Relaxed structures from a DFT study of these cases:
- a single Mo adatom on Si(100)-(2×1), with one H on each dimer atom
- a 2-atom Mo cluster on Si(100)-(2×1), with one H on each dimer atom
- a 3-atom Mo cluster on Si(100)-(2×1), with one H on each dimer atom

They can include metastable forms and reference structures, such as a clean host or a free molecule. Learned potentials proposed many of the starting structures, and made any amorphous part.

A slab (H24MoSi56), relaxed in r2SCAN+rVV10 with the first 32 atoms held:
81
Lattice="10.8715 0 0 0 10.8715 0 0 0 28.8" pbc="T T F"
H 0.804 0.807 2.006
H 6.238 0.805 2
H 1.911 1.913 2.006
H 7.349 1.916 2
H 3.522 3.525 2.006
H 8.956 3.523 2
H 4.629 4.631 2.006
H 10.066 4.633 2
H 0.802 6.241 2
H 6.24 6.243 2.006
H 7.347 7.349 2.006
H 1.913 7.351 2
H 3.52 8.959 2
H 8.958 8.961 2.006
H 4.631 10.069 2
H 10.064 10.067 2.006
Si -0.001 0.001 2.928
Si 5.434 0.001 2.928
Si 2.716 2.719 2.928
Si 8.152 2.719 2.928
Si -0.001 5.437 2.928
Si 5.434 5.437 2.928
Si 2.716 8.155 2.928
Si 8.152 8.155 2.928
Si 4.076 1.36 4.287
Si 9.511 1.36 4.287
Si 1.358 4.078 4.287
Si 6.793 4.078 4.287
Si 4.076 6.796 4.287
Si 9.511 6.796 4.287
Si 1.358 9.514 4.287
Si 6.793 9.514 4.287
Si 8.137 0.012 5.64
Si 5.445 2.704 5.64
Si 10.857 2.732 5.641
Si 8.165 5.424 5.641
Si 2.706 5.452 5.64
Si 0.014 8.145 5.64
Si 5.411 8.178 5.652
Si 2.74 10.849 5.652
Si 1.357 1.36 6.927
Si 4.075 4.078 6.936
Si 6.794 6.796 6.927
Si 9.511 9.514 6.936
Si 9.511 4.078 7.028
Si 6.76 1.327 7.056
Si 1.391 6.83 7.056
Si 4.076 9.514 7.097
Si 10.864 0.016 8.249
Si 2.702 2.725 8.249
Si 5.449 5.431 8.249
Si 8.158 8.14 8.249
Si 8.118 2.684 8.386
Si 0.033 5.471 8.386
Si 2.725 8.163 8.515
Si 5.426 10.864 8.515
Si 9.545 1.28 9.725
Si 3.986 1.445 9.746
Si 1.438 4.044 9.725
Si 6.713 4.112 9.725
Si 4.165 6.711 9.747
Si 9.477 6.876 9.725
Si 6.878 9.424 9.747
Si 1.273 9.603 9.746
Mo 9.511 4.078 9.77
Si 2.172 0.546 10.947
Si 0.446 2.272 10.925
Si 7.705 5.884 10.925
Si 5.98 7.61 10.947
Si 4.927 3.218 10.977
Si 3.224 4.939 10.977
Si 10.372 8.662 10.977
Si 8.651 10.365 10.977
H 0.113 2.605 12.348
H 8.039 5.55 12.348
H 2.512 0.206 12.361
H 5.299 2.834 12.371
H 2.852 5.323 12.371
H 5.639 7.95 12.361
H 10.756 8.29 12.371
H 8.267 10.737 12.371

A slab (H24MoSi56), relaxed in r2SCAN+rVV10 with the first 32 atoms held:
81
Lattice="10.8715 0 0 0 10.8715 0 0 0 28.8" pbc="T T F"
H 0.804 0.807 2.006
H 6.238 0.805 2
H 1.911 1.913 2.006
H 7.349 1.916 2
H 3.522 3.525 2.006
H 8.956 3.523 2
H 4.629 4.631 2.006
H 10.066 4.633 2
H 0.802 6.241 2
H 6.24 6.243 2.006
H 7.347 7.349 2.006
H 1.913 7.351 2
H 3.52 8.959 2
H 8.958 8.961 2.006
H 4.631 10.069 2
H 10.064 10.067 2.006
Si -0.001 0.001 2.928
Si 5.434 0.001 2.928
Si 2.716 2.719 2.928
Si 8.152 2.719 2.928
Si -0.001 5.437 2.928
Si 5.434 5.437 2.928
Si 2.716 8.155 2.928
Si 8.152 8.155 2.928
Si 4.076 1.36 4.287
Si 9.511 1.36 4.287
Si 1.358 4.078 4.287
Si 6.793 4.078 4.287
Si 4.076 6.796 4.287
Si 9.511 6.796 4.287
Si 1.358 9.514 4.287
Si 6.793 9.514 4.287
Si 2.715 5.439 5.631
Si 8.156 5.427 5.623
Si 0.012 8.142 5.641
Si 2.727 10.87 5.624
Si 8.135 0.019 5.661
Si 5.461 2.692 5.653
Si 10.845 2.736 5.656
Si 5.417 8.18 5.656
Si 1.349 1.338 6.933
Si 4.081 4.073 6.931
Si 6.816 6.805 6.933
Si 9.519 9.506 6.946
Si 1.369 6.785 7.004
Si 6.795 1.359 7.104
Si 9.45 4.071 7.054
Si 4.083 9.576 7.055
Si 2.709 2.709 8.231
Si 5.445 5.444 8.231
Si 8.199 8.126 8.28
Si 0.028 10.826 8.28
Si 10.841 5.4 8.387
Si 2.754 8.184 8.387
Si 5.439 0.014 8.523
Si 8.14 2.715 8.523
Si 1.299 3.929 9.638
Si 4.224 6.854 9.638
Si 9.597 1.263 9.744
Si 6.89 9.428 9.744
Si 3.98 1.46 9.763
Si 6.693 4.173 9.763
Si 9.472 6.832 9.814
Si 1.321 9.552 9.814
Mo 1.495 6.658 9.912
Si 3.092 5.061 10.689
Si 4.82 3.333 10.949
Si 8.677 10.347 10.946
Si 2.219 0.506 11.003
Si 0.489 2.191 10.99
Si 7.647 5.935 11.003
Si 5.962 7.664 10.99
Si 10.4 8.625 11.047
H 1.244 6.91 11.577
H 8.302 10.723 12.343
H 2.621 0.164 12.399
H 0.111 2.601 12.374
H 5.087 3.067 12.393
H 7.989 5.533 12.399
H 5.553 8.043 12.374
H 10.606 8.418 12.504

A slab (H24MoSi56), relaxed in PBEsol with the first 32 atoms held:
81
Lattice="10.8715 0 0 0 10.8715 0 0 0 28.8" pbc="T T F"
H 0.804 0.807 2.006
H 6.238 0.805 2
H 1.911 1.913 2.006
H 7.349 1.916 2
H 3.522 3.525 2.006
H 8.956 3.523 2
H 4.629 4.631 2.006
H 10.066 4.633 2
H 0.802 6.241 2
H 6.24 6.243 2.006
H 7.347 7.349 2.006
H 1.913 7.351 2
H 3.52 8.959 2
H 8.958 8.961 2.006
H 4.631 10.069 2
H 10.064 10.067 2.006
Si -0.001 0.001 2.928
Si 5.434 0.001 2.928
Si 2.716 2.719 2.928
Si 8.152 2.719 2.928
Si -0.001 5.437 2.928
Si 5.434 5.437 2.928
Si 2.716 8.155 2.928
Si 8.152 8.155 2.928
Si 4.076 1.36 4.287
Si 9.511 1.36 4.287
Si 1.358 4.078 4.287
Si 6.793 4.078 4.287
Si 4.076 6.796 4.287
Si 9.511 6.796 4.287
Si 1.358 9.514 4.287
Si 6.793 9.514 4.287
Si 8.138 0.01 5.635
Si 5.443 2.704 5.635
Si 10.857 2.733 5.64
Si 8.166 5.423 5.64
Si 2.708 5.452 5.635
Si 0.013 8.146 5.635
Si 5.41 8.18 5.648
Si 2.742 10.848 5.648
Si 1.358 1.359 6.918
Si 4.075 4.078 6.93
Si 6.793 6.796 6.918
Si 9.511 9.514 6.93
Si 6.753 1.319 7.044
Si 9.511 4.078 7.03
Si 1.399 6.837 7.044
Si 4.075 9.514 7.091
Si 10.861 0.021 8.238
Si 2.697 2.728 8.238
Si 5.454 5.428 8.238
Si 8.162 8.135 8.238
Si 8.111 2.678 8.36
Si 0.04 5.478 8.359
Si 2.728 8.167 8.51
Si 5.423 10.861 8.51
Si 9.537 1.293 9.701
Si 3.98 1.447 9.731
Si 1.425 4.053 9.701
Si 6.726 4.103 9.701
Mo 9.511 4.078 9.742
Si 4.171 6.709 9.731
Si 9.486 6.863 9.701
Si 6.88 9.419 9.731
Si 1.271 9.609 9.731
Si 2.15 0.568 10.921
Si 0.432 2.286 10.899
Si 4.926 3.222 10.949
Si 3.225 4.934 10.949
Si 7.72 5.87 10.899
Si 6.001 7.588 10.921
Si 10.368 8.664 10.949
Si 8.655 10.364 10.949
H 0.106 2.612 12.339
H 8.046 5.544 12.339
H 2.479 0.238 12.354
H 5.291 2.841 12.358
H 2.86 5.314 12.358
H 5.672 7.917 12.354
H 10.748 8.298 12.358
H 8.275 10.729 12.358

A slab (H24MoSi56), relaxed in rev-vdW-DF2 with the first 32 atoms held:
81
Lattice="10.8715 0 0 0 10.8715 0 0 0 28.8" pbc="T T F"
H 0.804 0.807 2.006
H 6.238 0.805 2
H 1.911 1.913 2.006
H 7.349 1.916 2
H 3.522 3.525 2.006
H 8.956 3.523 2
H 4.629 4.631 2.006
H 10.066 4.633 2
H 0.802 6.241 2
H 6.24 6.243 2.006
H 7.347 7.349 2.006
H 1.913 7.351 2
H 3.52 8.959 2
H 8.958 8.961 2.006
H 4.631 10.069 2
H 10.064 10.067 2.006
Si -0.001 0.001 2.928
Si 5.434 0.001 2.928
Si 2.716 2.719 2.928
Si 8.152 2.719 2.928
Si -0.001 5.437 2.928
Si 5.434 5.437 2.928
Si 2.716 8.155 2.928
Si 8.152 8.155 2.928
Si 4.076 1.36 4.287
Si 9.511 1.36 4.287
Si 1.358 4.078 4.287
Si 6.793 4.078 4.287
Si 4.076 6.796 4.287
Si 9.511 6.796 4.287
Si 1.358 9.514 4.287
Si 6.793 9.514 4.287
Si 8.139 0.01 5.648
Si 5.443 2.706 5.648
Si 2.708 5.45 5.648
Si 0.012 8.146 5.648
Si 10.859 2.731 5.654
Si 8.164 5.425 5.654
Si 5.411 8.178 5.662
Si 2.74 10.85 5.662
Si 1.359 1.359 6.948
Si 6.792 6.797 6.949
Si 4.075 4.078 6.956
Si 9.511 9.514 6.956
Si 6.757 1.324 7.068
Si 9.511 4.078 7.051
Si 1.394 6.832 7.068
Si 4.076 9.514 7.115
Si 10.864 0.015 8.277
Si 2.703 2.725 8.277
Si 5.448 5.431 8.277
Si 8.159 8.141 8.277
Si 8.112 2.679 8.408
Si 0.039 5.477 8.407
Si 2.725 8.163 8.542
Si 5.426 10.864 8.542
Si 9.543 1.283 9.756
Si 3.988 1.445 9.784
Si 1.435 4.046 9.756
Si 6.716 4.11 9.756
Mo 9.511 4.078 9.798
Si 4.163 6.711 9.784
Si 9.48 6.873 9.756
Si 6.878 9.426 9.784
Si 1.273 9.601 9.784
Si 2.172 0.545 10.993
Si 0.442 2.276 10.967
Si 4.931 3.216 11.024
Si 3.22 4.94 11.024
Si 7.71 5.88 10.967
Si 5.979 7.611 10.993
Si 10.373 8.658 11.024
Si 8.65 10.37 11.024
H 2.519 0.199 12.416
H 0.102 2.616 12.399
H 5.311 2.825 12.425
H 2.84 5.331 12.424
H 8.05 5.54 12.399
H 5.633 7.957 12.416
H 10.765 8.278 12.424
H 8.258 10.749 12.425

A slab (H24Mo2Si56), relaxed in r2SCAN+rVV10 with the first 32 atoms held:
82
Lattice="10.8715 0 0 0 10.8715 0 0 0 28.8" pbc="T T F"
H 0.804 0.807 2.006
H 6.238 0.805 2
H 1.911 1.913 2.006
H 7.349 1.916 2
H 3.522 3.525 2.006
H 8.956 3.523 2
H 4.629 4.631 2.006
H 10.066 4.633 2
H 0.802 6.241 2
H 6.24 6.243 2.006
H 7.347 7.349 2.006
H 1.913 7.351 2
H 3.52 8.959 2
H 8.958 8.961 2.006
H 4.631 10.069 2
H 10.064 10.067 2.006
Si -0.001 0.001 2.928
Si 5.434 0.001 2.928
Si 2.716 2.719 2.928
Si 8.152 2.719 2.928
Si -0.001 5.437 2.928
Si 5.434 5.437 2.928
Si 2.716 8.155 2.928
Si 8.152 8.155 2.928
Si 4.076 1.36 4.287
Si 9.511 1.36 4.287
Si 1.358 4.078 4.287
Si 6.793 4.078 4.287
Si 4.076 6.796 4.287
Si 9.511 6.796 4.287
Si 1.358 9.514 4.287
Si 6.793 9.514 4.287
Si 8.139 0.022 5.64
Si 5.455 2.706 5.64
Si 2.696 5.462 5.646
Si 0.024 8.134 5.646
Si 5.415 8.166 5.643
Si 2.728 10.853 5.642
Si 10.842 2.742 5.651
Si 8.175 5.409 5.651
Si 1.351 1.359 6.929
Si 4.081 4.088 6.925
Si 6.792 6.789 6.929
Si 9.521 9.52 6.925
Si 6.808 1.375 7.056
Si 9.504 4.071 7.096
Si 1.36 6.798 7.082
Si 4.059 9.498 7.057
Si 2.71 2.733 8.229
Si 8.167 8.148 8.23
Si 10.861 0.009 8.263
Si 5.442 5.428 8.263
Si 5.432 -0.001 8.394
Si 8.143 2.71 8.51
Si 0.004 5.442 8.479
Si 2.715 8.153 8.497
Si 4.072 1.465 9.655
Si 1.444 4.023 9.725
Si 4.129 6.702 9.75
Si 9.456 6.882 9.725
Si 6.898 9.511 9.655
Si 1.264 9.568 9.75
Si 9.548 1.253 9.764
Si 6.686 4.115 9.764
Si 2.196 0.563 10.83
Si 5.996 7.634 10.83
Si 0.485 2.246 10.928
Si 7.679 5.923 10.928
Si 3.252 4.877 10.974
Si 10.31 8.691 10.974
Si 4.98 3.186 11.105
Si 8.619 10.419 11.105
Mo 4.647 0.848 12.185
Mo 6.282 10.085 12.184
H 2.687 0.307 12.294
H 0.182 2.586 12.349
H 2.816 5.3 12.338
H 8.019 5.62 12.349
H 5.741 8.125 12.294
H 10.733 8.254 12.338
H 6.414 0.98 12.724
H 4.609 10.047 13.06

A slab (H24Mo2Si56), relaxed in r2SCAN+rVV10 with the first 32 atoms held:
82
Lattice="10.8715 0 0 0 10.8715 0 0 0 28.8" pbc="T T F"
H 0.804 0.807 2.006
H 6.238 0.805 2
H 1.911 1.913 2.006
H 7.349 1.916 2
H 3.522 3.525 2.006
H 8.956 3.523 2
H 4.629 4.631 2.006
H 10.066 4.633 2
H 0.802 6.241 2
H 6.24 6.243 2.006
H 7.347 7.349 2.006
H 1.913 7.351 2
H 3.52 8.959 2
H 8.958 8.961 2.006
H 4.631 10.069 2
H 10.064 10.067 2.006
Si -0.001 0.001 2.928
Si 5.434 0.001 2.928
Si 2.716 2.719 2.928
Si 8.152 2.719 2.928
Si -0.001 5.437 2.928
Si 5.434 5.437 2.928
Si 2.716 8.155 2.928
Si 8.152 8.155 2.928
Si 4.076 1.36 4.287
Si 9.511 1.36 4.287
Si 1.358 4.078 4.287
Si 6.793 4.078 4.287
Si 4.076 6.796 4.287
Si 9.511 6.796 4.287
Si 1.358 9.514 4.287
Si 6.793 9.514 4.287
Si 8.144 0.022 5.638
Si 5.455 2.711 5.638
Si 5.412 8.165 5.64
Si 2.727 10.851 5.64
Si 10.846 2.746 5.65
Si 8.179 5.413 5.65
Si 2.688 5.463 5.655
Si 0.025 8.127 5.655
Si 1.344 1.354 6.925
Si 4.075 4.084 6.928
Si 6.787 6.782 6.925
Si 9.518 9.514 6.927
Si 6.832 1.398 7.044
Si 9.529 4.096 7.098
Si 1.347 6.785 7.113
Si 4.04 9.478 7.053
Si 2.685 2.741 8.231
Si 8.175 8.124 8.231
Si 5.441 0.008 8.325
Si 5.427 5.44 8.261
Si 0.002 10.865 8.261
Si 8.18 2.747 8.501
Si 2.697 8.136 8.523
Si 10.867 5.434 8.555
Si 4.003 1.368 9.578
Si 6.802 9.441 9.578
Si 9.629 1.325 9.75
Si 6.759 4.195 9.75
Si 1.443 3.969 9.796
Si 4.159 6.72 9.767
Si 9.402 6.881 9.796
Si 1.282 9.597 9.767
Si 4.976 3.131 10.828
Si 8.564 10.414 10.828
Si 0.617 2.114 11.015
Si 3.273 4.873 10.985
Si 7.547 6.055 11.015
Si 10.306 8.711 10.985
Si 2.351 0.36 11.083
Si 5.793 7.79 11.083
Mo 4.649 0.735 12.112
Mo 6.168 10.087 12.112
H 5.41 2.52 12.255
H 7.953 10.849 12.255
H 0.192 2.522 12.386
H 2.946 5.197 12.403
H 7.955 5.63 12.386
H 10.63 8.385 12.403
H 4.735 1.161 13.769
H 6.594 10.175 13.768

A slab (H24Mo2Si56), relaxed in r2SCAN+rVV10 with the first 32 atoms held:
82
Lattice="10.8715 0 0 0 10.8715 0 0 0 28.8" pbc="T T F"
H 0.804 0.807 2.006
H 6.238 0.805 2
H 1.911 1.913 2.006
H 7.349 1.916 2
H 3.522 3.525 2.006
H 8.956 3.523 2
H 4.629 4.631 2.006
H 10.066 4.633 2
H 0.802 6.241 2
H 6.24 6.243 2.006
H 7.347 7.349 2.006
H 1.913 7.351 2
H 3.52 8.959 2
H 8.958 8.961 2.006
H 4.631 10.069 2
H 10.064 10.067 2.006
Si -0.001 0.001 2.928
Si 5.434 0.001 2.928
Si 2.716 2.719 2.928
Si 8.152 2.719 2.928
Si -0.001 5.437 2.928
Si 5.434 5.437 2.928
Si 2.716 8.155 2.928
Si 8.152 8.155 2.928
Si 4.076 1.36 4.287
Si 9.511 1.36 4.287
Si 1.358 4.078 4.287
Si 6.793 4.078 4.287
Si 4.076 6.796 4.287
Si 9.511 6.796 4.287
Si 1.358 9.514 4.287
Si 6.793 9.514 4.287
Si 8.144 0.019 5.64
Si 5.454 2.711 5.633
Si 10.845 2.744 5.649
Si 2.692 5.462 5.649
Si 5.417 8.164 5.64
Si 2.725 10.853 5.633
Si 8.176 5.415 5.651
Si 0.021 8.132 5.651
Si 1.35 1.355 6.926
Si 4.08 4.085 6.926
Si 6.798 6.795 6.939
Si 9.512 9.509 6.939
Si 6.818 1.391 7.043
Si 4.045 9.489 7.042
Si 9.517 4.085 7.098
Si 1.351 6.79 7.097
Si 2.708 2.728 8.233
Si 5.441 5.431 8.257
Si 8.17 8.137 8.268
Si 0.004 10.866 8.257
Si 5.441 10.866 8.336
Si 8.17 2.718 8.5
Si 10.865 5.442 8.518
Si 2.717 8.137 8.5
Si 4.047 1.388 9.621
Si 6.821 9.486 9.618
Si 6.753 4.168 9.749
Si 1.268 9.554 9.748
Si 9.586 1.264 9.754
Si 1.442 3.994 9.751
Si 4.171 6.721 9.754
Si 9.428 6.88 9.787
Si 2.249 0.486 10.863
Si 4.95 3.186 10.864
Si 0.539 2.183 10.964
Si 3.252 4.897 10.963
Si 7.593 6.005 10.985
Si 5.867 7.732 11.023
Si 10.303 8.714 10.985
Si 8.575 10.44 11.023
Mo 6.337 9.97 12.105
Mo 4.714 0.722 12.151
H 2.843 0.215 12.333
H 5.22 2.593 12.333
H 0.203 2.541 12.373
H 2.894 5.236 12.372
H 7.98 5.603 12.371
H 10.705 8.327 12.371
H 6.23 0.745 13.168
H 4.691 10.076 13.167

A slab (H24Mo2Si56), relaxed in r2SCAN+rVV10 with the first 32 atoms held:
82
Lattice="10.8715 0 0 0 10.8715 0 0 0 28.8" pbc="T T F"
H 0.804 0.807 2.006
H 6.238 0.805 2
H 1.911 1.913 2.006
H 7.349 1.916 2
H 3.522 3.525 2.006
H 8.956 3.523 2
H 4.629 4.631 2.006
H 10.066 4.633 2
H 0.802 6.241 2
H 6.24 6.243 2.006
H 7.347 7.349 2.006
H 1.913 7.351 2
H 3.52 8.959 2
H 8.958 8.961 2.006
H 4.631 10.069 2
H 10.064 10.067 2.006
Si -0.001 0.001 2.928
Si 5.434 0.001 2.928
Si 2.716 2.719 2.928
Si 8.152 2.719 2.928
Si -0.001 5.437 2.928
Si 5.434 5.437 2.928
Si 2.716 8.155 2.928
Si 8.152 8.155 2.928
Si 4.076 1.36 4.287
Si 9.511 1.36 4.287
Si 1.358 4.078 4.287
Si 6.793 4.078 4.287
Si 4.076 6.796 4.287
Si 9.511 6.796 4.287
Si 1.358 9.514 4.287
Si 6.793 9.514 4.287
Si 8.124 0.03 5.646
Si 5.464 2.69 5.646
Si 2.697 5.456 5.624
Si 0.018 8.135 5.624
Si 10.843 2.729 5.654
Si 8.162 5.41 5.654
Si 5.424 8.182 5.655
Si 2.743 10.863 5.654
Si 4.074 4.08 6.902
Si 9.514 9.511 6.903
Si 1.358 1.361 6.954
Si 1.358 6.796 7.032
Si 6.793 6.796 6.954
Si 6.793 1.36 7.106
Si 9.455 4.022 7.084
Si 4.131 9.57 7.084
Si 2.748 2.732 8.247
Si 5.421 5.406 8.247
Si 8.166 8.184 8.247
Si 10.841 10.859 8.246
Si 10.842 5.409 8.352
Si 2.744 8.182 8.352
Si 5.471 0.036 8.561
Si 8.117 2.683 8.561
Si 1.405 4.013 9.676
Si 4.14 6.748 9.676
Si 9.448 6.845 9.679
Si 1.307 9.576 9.679
Si 9.577 1.216 9.795
Si 4.011 1.503 9.796
Si 6.651 4.143 9.796
Si 6.938 9.448 9.795
Si 2.215 0.507 10.934
Si 0.5 2.211 10.933
Si 7.645 5.939 10.934
Si 5.942 7.654 10.933
Si 4.79 3.363 11.069
Mo 0.578 6.007 11.125
Mo 2.148 7.577 11.124
Si 8.798 10.227 11.069
Si 3.04 5.113 11.171
Si 10.547 8.477 11.169
H 2.568 0.117 12.33
H 0.148 2.604 12.328
H 8.036 5.586 12.33
H 5.55 8.006 12.328
H 5.218 2.936 12.434
H 8.37 10.656 12.433
H 0.42 5.838 12.809
H 2.318 7.739 12.807

A slab (H24Mo2Si56), relaxed in PBEsol with the first 32 atoms held:
82
Lattice="10.8715 0 0 0 10.8715 0 0 0 28.8" pbc="T T F"
H 0.804 0.807 2.006
H 6.238 0.805 2
H 1.911 1.913 2.006
H 7.349 1.916 2
H 3.522 3.525 2.006
H 8.956 3.523 2
H 4.629 4.631 2.006
H 10.066 4.633 2
H 0.802 6.241 2
H 6.24 6.243 2.006
H 7.347 7.349 2.006
H 1.913 7.351 2
H 3.52 8.959 2
H 8.958 8.961 2.006
H 4.631 10.069 2
H 10.064 10.067 2.006
Si -0.001 0.001 2.928
Si 5.434 0.001 2.928
Si 2.716 2.719 2.928
Si 8.152 2.719 2.928
Si -0.001 5.437 2.928
Si 5.434 5.437 2.928
Si 2.716 8.155 2.928
Si 8.152 8.155 2.928
Si 4.076 1.36 4.287
Si 9.511 1.36 4.287
Si 1.358 4.078 4.287
Si 6.793 4.078 4.287
Si 4.076 6.796 4.287
Si 9.511 6.796 4.287
Si 1.358 9.514 4.287
Si 6.793 9.514 4.287
Si 8.12 0.033 5.641
Si 5.467 2.686 5.641
Si 2.696 5.458 5.619
Si 0.02 8.134 5.619
Si 10.841 2.73 5.653
Si 8.163 5.408 5.653
Si 5.423 8.184 5.653
Si 2.746 10.863 5.653
Si 1.357 1.36 6.95
Si 4.074 4.079 6.888
Si 6.793 6.796 6.949
Si 9.513 9.513 6.888
Si 1.358 6.796 7.026
Si 6.794 1.36 7.103
Si 9.448 4.014 7.083
Si 4.139 9.578 7.083
Si 2.753 2.732 8.236
Si 5.423 5.399 8.235
Si 8.165 8.191 8.234
Si 10.835 10.859 8.236
Si 10.839 5.406 8.335
Si 2.748 8.185 8.334
Si 5.476 0.043 8.564
Si 8.112 2.677 8.564
Si 4.14 6.745 9.65
Si 1.408 4.014 9.653
Si 9.447 6.848 9.651
Si 1.307 9.576 9.654
Si 9.575 1.206 9.792
Si 4.012 1.513 9.792
Si 6.642 4.141 9.791
Si 6.946 9.45 9.791
Si 2.21 0.507 10.909
Si 0.506 2.212 10.909
Si 7.646 5.944 10.907
Si 5.941 7.648 10.907
Si 4.76 3.394 11.059
Mo 0.569 6.007 11.051
Mo 2.151 7.582 11.053
Si 8.828 10.196 11.059
Si 3.014 5.141 11.178
Si 10.574 8.45 11.178
H 2.555 0.117 12.32
H 0.162 2.603 12.319
H 8.038 5.6 12.318
H 5.549 7.991 12.317
H 5.188 2.966 12.437
H 8.399 10.625 12.437
H 0.43 5.855 12.741
H 2.291 7.736 12.743

A slab (H24Mo2Si56), relaxed in rev-vdW-DF2 with the first 32 atoms held:
82
Lattice="10.8715 0 0 0 10.8715 0 0 0 28.8" pbc="T T F"
H 0.804 0.807 2.006
H 6.238 0.805 2
H 1.911 1.913 2.006
H 7.349 1.916 2
H 3.522 3.525 2.006
H 8.956 3.523 2
H 4.629 4.631 2.006
H 10.066 4.633 2
H 0.802 6.241 2
H 6.24 6.243 2.006
H 7.347 7.349 2.006
H 1.913 7.351 2
H 3.52 8.959 2
H 8.958 8.961 2.006
H 4.631 10.069 2
H 10.064 10.067 2.006
Si -0.001 0.001 2.928
Si 5.434 0.001 2.928
Si 2.716 2.719 2.928
Si 8.152 2.719 2.928
Si -0.001 5.437 2.928
Si 5.434 5.437 2.928
Si 2.716 8.155 2.928
Si 8.152 8.155 2.928
Si 4.076 1.36 4.287
Si 9.511 1.36 4.287
Si 1.358 4.078 4.287
Si 6.793 4.078 4.287
Si 4.076 6.796 4.287
Si 9.511 6.796 4.287
Si 1.358 9.514 4.287
Si 6.793 9.514 4.287
Si 2.697 5.457 5.634
Si 0.019 8.135 5.633
Si 8.123 0.03 5.655
Si 5.464 2.689 5.655
Si 10.844 2.728 5.665
Si 8.161 5.411 5.665
Si 5.425 8.181 5.665
Si 2.743 10.864 5.665
Si 4.074 4.08 6.92
Si 9.514 9.511 6.92
Si 1.358 1.361 6.978
Si 1.358 6.796 7.05
Si 6.793 6.796 6.978
Si 6.793 1.36 7.123
Si 9.454 4.021 7.1
Si 4.132 9.571 7.1
Si 2.753 2.732 8.277
Si 5.422 5.401 8.277
Si 8.166 8.19 8.277
Si 10.835 10.859 8.277
Si 10.843 5.409 8.374
Si 2.744 8.182 8.374
Si 5.47 0.036 8.586
Si 8.117 2.683 8.586
Si 1.409 4.018 9.711
Si 4.136 6.744 9.711
Si 9.453 6.849 9.714
Si 1.305 9.572 9.714
Si 9.574 1.22 9.833
Si 4.013 1.498 9.834
Si 6.655 4.14 9.834
Si 6.933 9.451 9.833
Si 2.215 0.502 10.977
Si 0.5 2.217 10.977
Si 7.651 5.939 10.977
Si 5.936 7.653 10.977
Si 4.797 3.357 11.116
Si 8.791 10.234 11.116
Mo 0.572 6.003 11.159
Mo 2.151 7.582 11.159
Si 10.549 8.476 11.249
Si 3.039 5.114 11.251
H 2.573 0.112 12.382
H 0.142 2.608 12.381
H 8.041 5.58 12.382
H 5.545 8.012 12.381
H 5.231 2.922 12.489
H 8.356 10.669 12.488
H 0.415 5.839 12.857
H 2.312 7.743 12.856

A slab (H24Mo3Si56), relaxed in r2SCAN+rVV10 with the first 32 atoms held:
83
Lattice="10.8715 0 0 0 10.8715 0 0 0 28.8" pbc="T T F"
H 0.804 0.807 2.006
H 6.238 0.805 2
H 1.911 1.913 2.006
H 7.349 1.916 2
H 3.522 3.525 2.006
H 8.956 3.523 2
H 4.629 4.631 2.006
H 10.066 4.633 2
H 0.802 6.241 2
H 6.24 6.243 2.006
H 7.347 7.349 2.006
H 1.913 7.351 2
H 3.52 8.959 2
H 8.958 8.961 2.006
H 4.631 10.069 2
H 10.064 10.067 2.006
Si -0.001 0.001 2.928
Si 5.434 0.001 2.928
Si 2.716 2.719 2.928
Si 8.152 2.719 2.928
Si -0.001 5.437 2.928
Si 5.434 5.437 2.928
Si 2.716 8.155 2.928
Si 8.152 8.155 2.928
Si 4.076 1.36 4.287
Si 9.511 1.36 4.287
Si 1.358 4.078 4.287
Si 6.793 4.078 4.287
Si 4.076 6.796 4.287
Si 9.511 6.796 4.287
Si 1.358 9.514 4.287
Si 6.793 9.514 4.287
Si 5.439 2.731 5.639
Si 10.829 2.746 5.635
Si 8.178 5.402 5.646
Si 2.704 5.458 5.649
Si 8.171 10.87 5.635
Si 0.03 8.131 5.652
Si 5.421 8.161 5.65
Si 2.711 10.861 5.652
Si 1.292 1.349 6.912
Si 6.774 6.747 6.919
Si 6.894 1.446 6.981
Si 4.045 4.075 6.959
Si 9.518 9.482 6.953
Si 9.528 4.087 7.096
Si 1.365 6.787 7.085
Si 4.068 9.511 7.052
Si 5.48 0.146 8.219
Si 2.594 2.74 8.219
Si 8.183 8.045 8.225
Si 5.424 5.425 8.288
Si 10.853 10.864 8.289
Si 8.167 2.739 8.506
Si 0.021 5.425 8.513
Si 2.724 8.142 8.512
Si 3.974 1.467 9.506
Si 6.852 9.431 9.488
Si 9.454 6.818 9.748
Si 9.545 1.28 9.786
Si 1.404 3.986 9.78
Si 6.686 4.098 9.762
Si 4.15 6.719 9.81
Si 1.332 9.619 9.766
Mo 4.412 9.862 10.058
Si 6.037 7.663 10.923
Si 10.372 8.639 10.929
Si 8.596 10.296 10.899
Si 0.475 2.188 10.997
Si 4.952 3.102 11.009
Si 3.245 4.854 10.989
Si 7.664 5.885 10.961
Si 2.201 0.49 11.153
H 6.426 0.882 11.848
Mo 4.477 0.81 11.937
Mo 6.166 9.971 11.952
H 0.09 2.597 12.381
H 2.849 5.221 12.381
H 8.017 5.564 12.376
H 10.677 8.305 12.352
H 8.141 10.309 12.412
H 5.838 8.164 12.498
H 4.953 10.448 13.287
